Relaxed surfaces of FeAl2ZrCo4 (P4/mmm)

Miller indices refer to the conventional cell with roughly a = 4.1 Å, c = 5.8 Å. A slab's termination, or an adsorbate's site, needn't be the most stable one. Unless it was free, the lattice is the bulk crystal's, which may come from another functional.

A (100) slab (6 Al, 12 Co, 3 Fe and 3 Zr atoms, net moment 19.4 μB), relaxed in r2SCAN with the first 8 atoms held:
24
Lattice="4.1403 0 0 0 5.8809 0 0 0 25.3508" pbc="T T F"
Fe 0 0 11.64
Co 2.07 1.367 11.64
Al 0 2.94 11.64
Co 2.07 4.514 11.64
Al 2.07 0 13.71
Co 0 1.367 13.71
Zr 2.07 2.94 13.71
Co 0 4.514 13.71
Co 2.07 1.413 7.461
Al 0 2.94 7.462
Co 2.07 4.468 7.461
Fe 0 0 7.675
Zr 2.07 2.94 9.535
Al 2.07 0 9.554
Co 0 1.377 9.599
Co 0 4.504 9.599
Fe 0 0 15.707
Co 2.07 1.409 15.818
Al 0 2.94 15.808
Co 2.07 4.472 15.818
Co 0 1.319 17.671
Co 0 4.562 17.671
Al 2.07 0 17.858
Zr 2.07 2.94 18.007

A (112) slab (10 Al, 20 Co, 5 Fe and 5 Zr atoms, net moment 34 μB), relaxed in r2SCAN:
40
Lattice="5.8553 0 0 0 8.2987 0 0 0 23.444" pbc="T T F"
Zr 2.928 2.13 7.432
Al 0 6.203 7.503
Co 1.475 8.194 7.544
Co 4.381 8.194 7.544
Al 0 2.152 7.658
Co 1.397 4.239 7.696
Co 4.458 4.239 7.696
Fe 2.928 6.191 7.757
Zr 0 0.008 9.623
Al 2.928 0.043 9.636
Al 2.928 4.143 9.636
Co 1.438 6.149 9.613
Co 4.418 6.149 9.613
Co 1.509 2.151 9.668
Co 4.346 2.151 9.668
Fe 0 4.153 9.686
Al 0 2.102 11.722
Fe 2.928 2.102 11.722
Co 1.473 4.089 11.666
Co 4.383 4.089 11.666
Al 0 6.251 11.722
Zr 2.928 6.251 11.722
Co 1.473 0.114 11.778
Co 4.383 0.114 11.778
Fe 0 0.05 13.758
Al 2.928 0.061 13.808
Co 1.509 2.052 13.776
Co 4.346 2.052 13.776
Zr 0 4.196 13.821
Al 2.928 4.161 13.808
Co 1.438 6.353 13.831
Co 4.418 6.353 13.831
Fe 2.928 6.311 15.687
Co 1.397 8.263 15.748
Co 4.458 8.263 15.748
Al 0 2.052 15.786
Co 1.475 4.308 15.9
Co 4.381 4.308 15.9
Al 0 6.299 15.941
Zr 2.928 2.074 16.012

A (001) slab (4 Al, 8 Co, 2 Fe and 2 Zr atoms, net moment 14.5 μB), relaxed in r2SCAN with the first 8 atoms held:
16
Lattice="4.1403 0 0 0 4.1403 0 0 0 25.1885" pbc="T T F"
Fe 0 0 10.44
Al 2.07 2.07 10.44
Co 2.07 0 11.808
Co 0 2.07 11.808
Al 0 0 13.381
Zr 2.07 2.07 13.381
Co 2.07 0 14.954
Co 0 2.07 14.954
Zr 2.07 2.07 7.412
Al 0 0 7.709
Co 2.07 0 9.026
Co 0 2.07 9.026
Fe 0 0 16.358
Al 2.07 2.07 16.351
Co 2.07 0 17.639
Co 0 2.07 17.639

A (111) slab (16 Al, 32 Co, 8 Fe and 8 Zr atoms, net moment 56.8 μB), relaxed in r2SCAN:
64
Lattice="5.8553 0 0 0 13.1386 0 0 0 25.4834" pbc="T T F"
Al 2.928 12.997 7.582
Fe 0 13.019 7.734
Co 1.512 11.24 8.293
Co 4.343 11.24 8.293
Co 1.252 4.872 8.36
Co 4.603 4.872 8.36
Zr 0 9.146 8.631
Zr 2.928 2.732 8.659
Al 2.928 9.24 8.833
Al 0 2.706 8.855
Co 1.49 0.638 9.417
Co 4.365 0.638 9.417
Co 1.415 7.058 9.425
Co 4.441 7.058 9.425
Al 0 11.81 10.132
Al 2.928 5.228 10.163
Fe 2.928 11.834 10.169
Fe 0 5.252 10.298
Co 1.509 3.356 10.812
Co 4.347 3.356 10.812
Co 1.422 9.914 10.754
Co 4.433 9.914 10.754
Al 2.928 1.342 11.405
Al 0 7.88 11.389
Zr 2.928 7.871 11.391
Zr 0 1.328 11.45
Co 1.454 12.405 12.042
Co 4.402 12.405 12.042
Co 1.495 5.837 12.118
Co 4.361 5.837 12.118
Fe 0 10.531 12.709
Al 2.928 10.525 12.701
Al 0 3.964 12.782
Fe 2.928 3.958 12.775
Co 1.474 2.084 13.441
Co 4.381 2.084 13.441
Co 1.433 8.652 13.365
Co 4.422 8.652 13.365
Zr 2.928 0.022 14.033
Al 0 0.008 14.078
Zr 0 6.617 14.092
Al 2.928 6.609 14.094
Co 1.505 4.575 14.73
Co 4.35 4.575 14.73
Co 1.419 11.133 14.671
Co 4.436 11.133 14.671
Fe 2.928 9.237 15.186
Fe 0 2.655 15.315
Al 0 9.261 15.32
Al 2.928 2.679 15.352
Co 1.437 0.712 16.066
Co 4.418 0.712 16.066
Co 1.513 7.431 16.058
Co 4.342 7.431 16.058
Al 2.928 11.783 16.628
Al 0 5.249 16.65
Zr 0 11.757 16.825
Zr 2.928 5.343 16.853
Co 1.676 9.617 17.124
Co 4.18 9.617 17.124
Co 1.415 3.249 17.19
Co 4.44 3.249 17.19
Fe 2.928 1.47 17.75
Al 0 1.492 17.901
